Relaxed structures: Pm-3m KMgF3(110) on Pnma GdGaO3(001)

2 cells of KMgF3(110) on 1 of GdGaO3(001), with [1-10] along [100]; the film is strained by −1.0% and −4.1% in the plane and +1.8% along its normal. The learned potential PET-MAD placed the film on the substrate, for up to three pairs of terminations. DFT then relaxed up to 6 Å on each side of the interface, with the rest of the substrate held and the rest of the film rigid, and the same atoms of each slab alone.

The interface (42 F, 14 Ga, 14 Gd, 14 K, 14 Mg and 42 O atoms), relaxed in r2SCAN+rVV10:
140
Lattice="5.5285 0 0 0 7.5784 0 0 0 51.2" pbc="T T F"
O 1.831 0.176 6.735
O 1.833 3.613 6.731
O 0.12 5.685 7.15
Gd 2.924 1.897 7.505
Gd 2.43 5.685 7.539
Ga 0.165 3.82 7.635
Ga 0.165 7.55 7.638
O 5.217 1.896 7.819
O 3.902 4.176 8.585
O 3.904 7.19 8.586
O 1.075 4.144 9.295
O 1.078 7.218 9.294
O 2.538 1.894 9.648
Gd 5.154 5.683 10.073
Ga 2.778 3.797 10.194
Ga 2.779 7.571 10.194
Gd 0.343 1.895 10.304
O 2.974 5.684 10.755
O 4.409 0.439 11.25
O 4.408 3.35 11.251
O 1.659 0.392 11.785
O 1.659 3.397 11.785
O 0.166 5.684 12.305
Gd 3.112 1.895 12.745
Ga 0 0 12.833
Ga 0 3.789 12.833
Gd 2.416 5.684 12.921
O 5.362 1.895 13.36
O 3.869 4.181 13.88
O 3.869 7.186 13.88
O 1.105 4.181 14.428
O 1.105 7.186 14.428
O 2.598 1.895 14.948
Gd 5.181 5.684 15.387
Ga 2.764 0 15.476
Ga 2.764 3.789 15.476
Gd 0.348 1.895 15.564
O 2.93 5.684 16.003
O 4.423 0.392 16.523
O 4.423 3.397 16.523
O 1.659 0.392 17.071
O 1.659 3.397 17.071
O 0.166 5.684 17.591
Gd 3.112 1.895 18.03
Ga 0 0 18.118
Ga 0 3.789 18.118
Gd 2.416 5.684 18.206
O 5.362 1.895 18.645
O 3.87 4.184 19.152
O 3.87 7.184 19.152
O 1.11 4.182 19.706
O 1.11 7.185 19.706
O 2.596 1.895 20.247
Ga 2.758 3.792 20.74
Gd 5.189 5.684 20.664
Ga 2.758 7.575 20.74
Gd 0.361 1.895 20.885
O 2.942 5.684 21.271
O 4.418 0.347 21.746
O 4.418 3.442 21.746
O 1.68 0.35 22.358
O 1.68 3.439 22.358
O 0.222 5.683 22.938
Gd 3.14 1.894 23.312
Ga 5.471 3.791 23.354
Ga 5.471 7.576 23.354
Gd 2.546 5.684 23.461
O 5.425 1.894 23.697
O 3.875 4.019 24.433
O 3.875 7.348 24.433
F 1.252 4.108 24.914
F 1.252 7.26 24.914
F 2.705 1.894 25.759
Mg 2.805 3.803 26.139
Mg 2.805 7.564 26.139
K 0.042 1.894 26.22
K 5.385 5.684 26.264
F 2.742 5.684 26.417
F 1.444 0.121 27.63
F 4.172 0.121 27.577
F 1.444 3.668 27.63
F 4.172 3.668 27.577
F 0.01 5.683 28.946
Mg 0.032 0.012 29.024
Mg 0.031 3.777 29.024
K 2.775 5.683 29.038
F 0.014 1.894 29.142
K 2.792 1.894 29.091
F 1.4 3.817 30.468
F 4.167 3.818 30.452
F 1.4 7.55 30.468
F 4.167 7.549 30.453
Mg 2.789 0 31.889
K 0.025 1.894 31.889
F 2.789 1.894 31.889
Mg 2.789 3.789 31.889
K 0.025 5.683 31.889
F 2.789 5.683 31.889
F 1.407 0 33.311
F 4.171 0 33.311
F 1.407 3.789 33.311
F 4.171 3.789 33.311
Mg 0.025 0 34.733
F 0.025 1.894 34.733
K 2.789 1.894 34.733
Mg 0.025 3.789 34.733
F 0.025 5.683 34.733
K 2.789 5.683 34.733
F 1.407 0 36.155
F 4.171 0 36.155
F 1.407 3.789 36.155
F 4.171 3.789 36.155
Mg 2.789 0 37.577
K 0.025 1.894 37.577
F 2.789 1.894 37.577
Mg 2.789 3.789 37.577
K 0.025 5.683 37.577
F 2.789 5.683 37.577
F 1.407 0 38.999
F 4.171 0 38.999
F 1.407 3.789 38.999
F 4.171 3.789 38.999
Mg 0.027 0 40.44
F 0.02 1.895 40.426
K 2.821 1.891 40.398
Mg 0.027 3.789 40.44
F 0.02 5.684 40.426
K 2.821 5.68 40.398
F 1.481 0 41.765
F 1.481 3.789 41.765
F 4.24 0.001 41.945
F 4.24 3.79 41.945
Mg 2.724 0.002 43.228
Mg 2.724 3.791 43.228
F 3.075 1.896 43.417
F 3.075 5.685 43.417
K 0.124 1.899 43.466
K 0.124 5.688 43.466
F 1.371 0.003 44.514
F 1.371 3.792 44.514

The strained slab of Pm-3m KMgF3(110) alone (42 F, 14 K and 14 Mg atoms), relaxed in r2SCAN+rVV10:
70
Lattice="5.5285 0 0 0 7.5784 0 0 0 33.6" pbc="T T F"
F 1.363 3.792 7.033
F 1.364 7.571 7.033
K 0.128 1.892 8.046
F 3.059 1.892 8.127
K 0.131 5.682 8.075
F 3.061 5.681 8.145
Mg 2.726 3.786 8.302
Mg 2.727 7.577 8.302
F 4.255 0.003 9.573
F 4.255 3.781 9.574
F 1.5 0.001 9.779
F 1.5 3.782 9.779
F 0.029 1.891 11.11
K 2.825 1.891 11.129
Mg 0.036 3.785 11.089
F 0.028 5.68 11.096
K 2.825 5.68 11.124
Mg 0.036 7.576 11.089
F 1.401 3.788 12.549
F 4.167 3.788 12.508
F 1.401 7.573 12.549
F 4.167 7.573 12.508
K 0.033 1.891 13.956
F 2.798 1.891 13.956
Mg 2.798 3.785 13.956
K 0.033 5.68 13.956
F 2.798 5.68 13.956
Mg 2.798 7.574 13.956
F 1.415 3.785 15.378
F 4.18 3.785 15.378
F 1.415 7.574 15.378
F 4.18 7.574 15.378
F 0.033 1.891 16.8
K 2.798 1.891 16.8
Mg 0.033 3.785 16.8
F 0.033 5.68 16.8
K 2.798 5.68 16.8
Mg 0.033 7.574 16.8
F 1.415 3.785 18.222
F 4.18 3.785 18.222
F 1.415 7.574 18.222
F 4.18 7.574 18.222
K 0.033 1.891 19.644
F 2.798 1.891 19.644
Mg 2.798 3.785 19.644
K 0.033 5.68 19.644
F 2.798 5.68 19.644
Mg 2.798 7.574 19.644
F 1.415 3.785 21.066
F 4.18 3.785 21.066
F 1.415 7.574 21.066
F 4.18 7.574 21.066
F 0.029 1.891 22.493
K 2.83 1.888 22.465
Mg 0.036 3.786 22.507
F 0.029 5.68 22.493
K 2.83 5.677 22.465
Mg 0.036 7.575 22.507
F 1.49 3.786 23.832
F 1.49 7.575 23.832
F 4.249 3.786 24.012
F 4.249 7.576 24.012
Mg 2.733 3.787 25.295
Mg 2.733 7.576 25.295
K 0.133 1.895 25.533
F 3.084 1.892 25.485
K 0.133 5.684 25.533
F 3.084 5.681 25.485
F 1.38 0 26.581
F 1.38 3.789 26.581
